Relaxed point defects in SnZrO3 (R-3)

Each is one defect in a periodic cell, named by the atoms that it adds and removes. Nearby atoms may have rearranged, and its site needn't be the most stable one. Unless it was free, the lattice is the bulk crystal's, which may come from another functional.

O in place of one Sn atom (O37Sn11Zr12, charge -4), loosely relaxed in r2SCAN+rVV10:
60
Lattice="-2.7122 -7.8296 6.761 -8.1367 1.5659 6.761 -8.1367 -1.5659 -6.761" pbc="T T T"
O -7.357 -1.868 -2.6
Sn -8.187 -4.88 -2.22
O -4.441 -1.883 -1.341
O -10.058 -1.565 -1.33
O -10.043 -4.717 -1.133
O -12.69 -3.05 -1.056
O -7.3 -3.62 -0.856
O -9.948 -7.832 -0.823
Zr -8.061 -1.603 -0.703
Zr -5.429 -3.197 -0.116
Zr -10.813 -3.086 -0.09
Zr -2.762 -1.556 -0.065
Zr -10.89 -6.234 0.181
Zr -13.565 -1.552 0.207
O -6.408 -1.569 0.699
O -8.918 -0.059 0.794
O -9.035 -2.925 0.884
O -3.78 0.02 0.906
O -3.733 -3.127 1.048
O -11.667 -1.58 1.091
O -8.993 -6.181 1.165
O -6.122 -4.784 1.186
O -11.655 -4.542 1.153
O -14.484 -3.118 1.248
O -1.275 -1.858 1.237
O -12.052 -7.35 1.3
O -14.019 -0.003 1.4
Sn -5.615 -0.047 1.949
Sn -8.069 -4.436 2.063
Sn -10.581 -0.051 2.08
Sn -13.525 -4.785 2.223
Sn -8.527 -8.419 3.954
Sn -13.79 -7.773 4.484
Sn -10.838 -3.005 4.493
Sn -5.459 -3.088 4.621
O -9.898 -7.589 5.462
O -12.672 -6.237 5.534
O -6.992 -5.841 5.504
O -9.964 -4.627 5.527
O -12.705 -3.213 5.555
O -9.863 -1.483 5.631
O -15.542 -7.83 5.711
O -15.347 -4.888 5.678
O -4.442 -4.648 5.69
O -7.302 -2.952 5.686
O -4.489 -7.772 5.786
O -7.261 0.072 5.958
Zr -10.839 -6.273 6.6
Zr -8.136 -4.643 6.553
Zr -13.556 -4.736 6.711
Zr -5.461 -6.175 6.797
Zr -16.264 -6.291 6.989
Zr -8.219 -1.502 7.021
O -9.069 -6.17 7.721
O -11.749 -4.764 7.783
O -14.347 -6.267 7.869
O -6.476 -4.651 7.874
O -9.076 -3.18 7.865
Sn -10.919 -3.149 8.904
Sn -10.782 -6.235 11.52

One Sn vacancy (O84Sn27Zr28, charge -2), loosely relaxed in r2SCAN+rVV10:
139
Lattice="10.849 9.3955 0 -2.7122 14.0932 0 2.7122 7.8296 13.522" pbc="T T T"
Zr -0.027 3.105 0.202
Zr 8.172 7.799 0.204
Zr 8.157 10.97 0.213
Zr 0.002 12.555 0.207
Zr 0.012 15.623 0.211
Zr 8.113 20.353 0.226
O 4.57 4.69 1.065
O 1.797 6.331 1.077
O -0.917 7.778 1.075
O 4.469 7.765 1.071
O 1.89 9.362 1.075
O 4.497 10.987 1.066
O 1.889 12.437 1.148
O 7.107 12.54 1.149
O 4.554 14.087 1.067
O 1.896 15.742 1.149
O 7.211 15.669 1.077
O 4.513 17.181 1.068
O 1.831 3.161 1.2
O 7.191 9.38 1.2
O -0.874 10.917 1.212
O 9.984 14.19 1.153
O 7.271 18.659 1.159
O 4.415 20.321 1.152
O 9.707 11.364 1.37
O -0.431 14.087 1.37
O 7 21.507 1.376
Sn 2.767 4.78 2.202
Sn 0.066 9.295 2.208
Sn 5.319 9.381 2.201
Sn 2.742 14.09 2.208
Sn 8.123 14.092 2.209
Sn 5.414 18.752 2.213
Sn 2.708 10.947 4.534
Sn 8.107 10.951 4.494
Sn -0.005 15.65 4.49
Sn 5.409 15.648 4.538
Sn 10.832 15.657 4.528
Sn 2.691 20.348 4.532
Sn 8.119 20.338 4.493
O 0.911 4.647 5.626
O 6.335 7.859 5.638
O 0.847 10.95 5.634
O 6.25 10.963 5.645
O 3.634 12.551 5.649
O 9.052 12.559 5.624
O 0.913 14.033 5.625
O 6.323 14.04 5.649
O 3.559 15.659 5.649
O 8.976 15.66 5.642
O 6.342 17.246 5.648
O 0.93 17.261 5.637
O 3.613 18.736 5.643
O 9.045 18.721 5.636
O 6.259 20.352 5.628
O 9.06 21.949 5.604
O 6.328 23.429 5.603
O 8.975 25.054 5.599
O 3.557 6.271 5.653
O 0.925 7.848 5.654
O 3.61 9.338 5.657
Zr 5.409 9.389 6.724
Zr -0.017 12.515 6.738
Zr 10.834 12.515 6.732
Zr 2.694 14.082 6.719
Zr 8.123 14.081 6.715
Zr -0.013 18.778 6.713
Zr 5.408 18.784 6.716
Zr 10.829 18.778 6.716
Zr 5.41 21.915 6.742
Zr 8.122 23.478 6.671
Zr 2.696 7.818 6.786
Zr 5.409 12.515 6.777
Zr 2.696 17.215 6.77
Zr 8.121 17.215 6.77
O 1.769 12.559 7.837
O 7.209 12.559 7.844
O 9.905 14.042 7.83
O 1.83 15.637 7.839
O 7.267 15.637 7.847
O 4.489 17.265 7.849
O 9.916 17.255 7.845
O 1.76 18.748 7.845
O 7.187 18.753 7.839
O 4.551 20.345 7.836
O 9.968 20.343 7.825
O 7.205 21.963 7.814
O 4.485 23.448 7.83
O 9.894 23.442 7.811
O 7.269 25.032 7.81
O 9.911 26.644 7.822
O 1.839 6.236 7.853
O 4.493 7.867 7.859
O 1.755 9.35 7.855
O 4.547 10.941 7.851
O 4.469 14.047 7.851
Sn 8.144 10.946 8.942
Sn -0.033 15.637 8.941
Sn 8.12 20.365 8.941
Sn 2.687 10.952 8.96
Sn 10.833 15.638 8.955
Sn 5.41 15.651 8.955
Sn 2.7 20.346 8.958
Sn 5.328 21.921 11.35
Sn 5.385 12.437 11.367
Sn 8.233 17.219 11.364
Sn 2.659 17.288 11.368
Sn 10.894 21.826 11.355
Sn 8.203 26.688 11.355
Sn 2.716 7.815 11.563
O 6.345 10.87 12.445
O 6.344 14.094 12.381
O 3.624 15.633 12.383
O 6.317 17.219 12.38
O 9.107 18.831 12.446
O 6.329 20.311 12.376
O 9.003 21.912 12.39
O 6.354 23.512 12.387
O 11.785 23.495 12.389
O 9.068 25.005 12.394
O 6.307 26.627 12.382
O 3.56 12.488 12.462
O 9.103 15.612 12.459
O 0.832 17.244 12.459
O 3.618 18.842 12.462
O 11.79 20.281 12.498
O 3.543 21.915 12.498
O 9.088 28.235 12.504
O 3.611 9.363 12.692
O 11.78 17.218 12.693
O 0.891 20.361 12.697
Zr 5.429 15.649 13.439
Zr 2.724 14.074 13.49
Zr 8.148 14.092 13.485
Zr 5.415 18.779 13.483
Zr 8.129 20.341 13.466
Zr 8.141 23.475 13.51
Zr 10.861 25.036 13.48
Zr 5.431 25.051 13.465
